Relaxed surfaces of RuP4 (C2/c)

Miller indices refer to the conventional cell with roughly a = 6.7 Å, b = 6.7 Å, c = 28.1 Å, beta = 90.0°. A slab's termination, or an adsorbate's site, needn't be the most stable one. Unless it was free, the lattice is the bulk crystal's, which may come from another functional.

A (10-3) slab (128 P and 32 Ru atoms), relaxed in r2SCAN:
160
Lattice="6.6478 0 0 0 34.4377 0 0 0 25.2567" pbc="T T F"
Ru 0.135 0.018 7.625
P 1.024 14.092 7.716
P 2.256 31.473 7.664
P 0.696 28.387 7.829
P 2.603 11.046 7.879
P 2.455 25.882 8.115
P 0.839 8.581 8.188
P 3.35 0.255 8.291
P 5.618 11.277 8.308
Ru 5.477 13.517 8.26
P 1.516 20.197 8.342
P 0.191 23.242 8.349
P 4.336 28.619 8.303
Ru 4.51 30.853 8.282
P 1.849 2.943 8.395
P 3.122 5.965 8.394
P 2.961 13.113 8.44
P 5.047 15.835 8.443
P 1.814 16.013 8.388
P 0.346 30.442 8.447
P 5.045 33.302 8.457
P 0.04 17.166 8.701
Ru 5.802 26.958 8.747
Ru 4.151 9.656 8.841
P 1.691 33.324 8.771
P 0.058 1.857 8.88
P 3.296 19.141 8.915
P 5.031 20.429 8.919
Ru 4.654 22.625 8.913
P 4.924 3.171 8.971
Ru 5.333 5.359 8.974
P 2.109 22.196 9.038
P 4.253 25.101 9.047
P 1.2 4.931 9.098
P 0.866 10.609 9.111
P 2.427 27.908 9.052
P 5.702 7.82 9.15
P 0.725 25.175 9.292
P 2.578 7.884 9.351
Ru 3.379 1.94 10.028
Ru 6.62 19.132 9.951
P 5.907 13.106 10.47
P 4.342 16.106 10.496
P 4.047 30.356 10.461
P 2.334 13.232 10.59
P 0.962 30.479 10.606
P 5.532 33.285 10.584
P 4.14 10.401 10.932
Ru 2.049 15.579 10.892
P 5.81 27.65 10.866
Ru 1.253 32.777 10.992
P 3.297 19.268 11.144
P 4.867 22.195 11.147
P 0.036 1.956 11.172
P 5.104 4.952 11.208
P 1.581 17.899 11.205
P 1.776 22.35 11.232
P 3.607 25.15 11.157
P 1.777 0.639 11.268
P 1.546 5.105 11.294
P 6.357 7.902 11.254
Ru 0.792 11.513 11.32
P 6.301 15.103 11.27
Ru 2.503 28.751 11.252
P 3.595 32.308 11.322
P 4.877 0.783 11.426
P 5.067 18.026 11.366
P 3.283 3.797 11.507
P 0.041 21.035 11.452
Ru 2.026 7.417 11.623
Ru 1.283 24.664 11.554
P 4.118 12.57 11.652
P 5.827 29.792 11.651
P 4.409 6.922 11.943
P 2.314 9.762 11.91
P 5.556 24.168 11.871
P 0.983 26.998 11.857
P 4.038 27.118 12.026
P 5.91 9.877 12.136
Ru 0.002 3.84 12.646
Ru 3.326 21.085 12.61
P 2.586 15.048 13.121
P 0.714 32.245 13.23
P 5.638 15.163 13.346
P 1.085 18.003 13.314
P 2.232 0.757 13.386
P 4.307 32.365 13.399
P 0.794 12.355 13.605
Ru 5.35 17.508 13.633
P 2.503 29.571 13.606
Ru 4.607 0.261 13.702
P 6.607 21.128 13.75
P 3.365 3.89 13.804
P 1.553 24.142 13.831
P 1.743 6.899 13.891
Ru 4.116 13.412 13.937
P 0.271 27.054 13.935
P 5.099 2.575 14.025
P 2.977 9.822 13.986
P 3.033 17.023 14.003
P 4.87 19.82 13.963
P 1.78 19.973 14.048
P 5.101 24.286 13.989
Ru 5.827 30.612 14.005
P 1.543 2.73 14.11
P 6.621 5.657 14.112
P 4.905 7.026 14.051
P 3.36 22.969 14.085
P 0.284 34.212 14.1
P 0.816 14.524 14.325
Ru 4.577 26.586 14.265
Ru 5.373 9.347 14.365
P 2.486 31.712 14.391
P 5.658 11.693 14.666
P 2.208 26.078 14.673
P 4.286 28.884 14.651
P 1.018 8.819 14.761
P 2.583 11.819 14.787
P 0.723 29.007 14.796
Ru 0.056 22.985 15.229
Ru 3.296 5.793 15.306
P 5.901 17.041 15.905
P 4.049 34.187 15.965
P 4.189 14.316 16.146
P 2.379 17.105 16.106
P 5.433 2.729 16.219
P 4.524 19.994 16.159
P 5.751 31.455 16.205
P 0.929 34.262 16.21
Ru 1.33 2.3 16.344
P 1.707 4.496 16.337
P 6.62 5.784 16.342
Ru 2.009 19.566 16.283
P 1.6 21.754 16.285
Ru 0.827 15.269 16.416
P 3.382 23.068 16.377
P 5.015 26.039 16.486
Ru 2.478 32.405 16.51
P 3.364 7.759 16.555
P 1.723 9.09 16.814
P 6.285 11.812 16.816
P 1.721 26.061 16.8
P 3.669 28.92 16.81
P 3.515 1.683 16.907
P 4.84 4.728 16.914
P 5.138 8.912 16.868
P 2.294 13.648 16.949
P 6.446 18.96 16.863
P 5.173 21.982 16.861
Ru 2.153 11.408 16.997
P 0.026 24.67 16.966
Ru 1.186 28.51 16.975
P 1.012 30.743 16.953
P 4.163 16.344 17.068
P 5.779 33.48 17.141
P 5.927 13.879 17.378
P 4.02 30.976 17.428
P 4.347 10.833 17.54
Ru 3.459 24.907 17.632
P 5.58 27.89 17.593
